Relaxed crystal structures

Cs2NaBiCl6 (I4/m), relaxed in r2SCAN+rVV10:
{"group": "I4/m", "cell": {"a": 7.587, "c": 10.836}, "sites": [["Cs", "4d", 0, 0.5, 0.25], ["Bi", "2a", 0, 0, 0], ["Na", "2b", 0, 0, 0.5], ["Cl", "4e", 0, 0, 0.249], ["Cl", "8h", 0.2236, 0.2757, 0]]}

Cs5(N3)Cl4 (P4/mmm), relaxed in r2SCAN+rVV10:
{"group": "P4/mmm", "cell": {"a": 4.058, "c": 21.969}, "sites": [["N", "1a", 0, 0, 0], ["N", "2g", 0, 0, 0.0536], ["Cs", "2h", 0.5, 0.5, 0.1259], ["Cl", "2g", 0, 0, 0.2199], ["Cs", "2h", 0.5, 0.5, 0.3134], ["Cl", "2g", 0, 0, 0.4067], ["Cs", "1d", 0.5, 0.5, 0.5]]}

CsTlThCl6 (F-43m), relaxed in r2SCAN+rVV10:
{"group": "F-43m", "cell": {"a": 10.442}, "sites": [["Cs", "4c", 0.25, 0.25, 0.25], ["Tl", "4d", 0.75, 0.75, 0.75], ["Th", "4a", 0, 0, 0], ["Cl", "24f", 0.2559, 0, 0]]}

Cs2ThCl6 (Fm-3m), relaxed in PBEsol:
{"group": "Fm-3m", "cell": {"a": 10.693}, "sites": [["Cs", "8c", 0.25, 0.25, 0.25], ["Th", "4a", 0, 0, 0], ["Cl", "24e", 0.2489, 0, 0]]}

CsInCl4 (Pnma), relaxed in r2SCAN+rVV10:
{"group": "Pnma", "cell": {"a": 11.729, "b": 7.28, "c": 9.516}, "sites": [["Cs", "4c", 0.1796, 0.25, 0.1837], ["In", "4c", 0.0741, 0.25, 0.6881], ["Cl", "4c", 0.9107, 0.25, 0.5419], ["Cl", "4c", 0.2477, 0.25, 0.5612], ["Cl", "8d", 0.0788, -0.0093, 0.838]]}
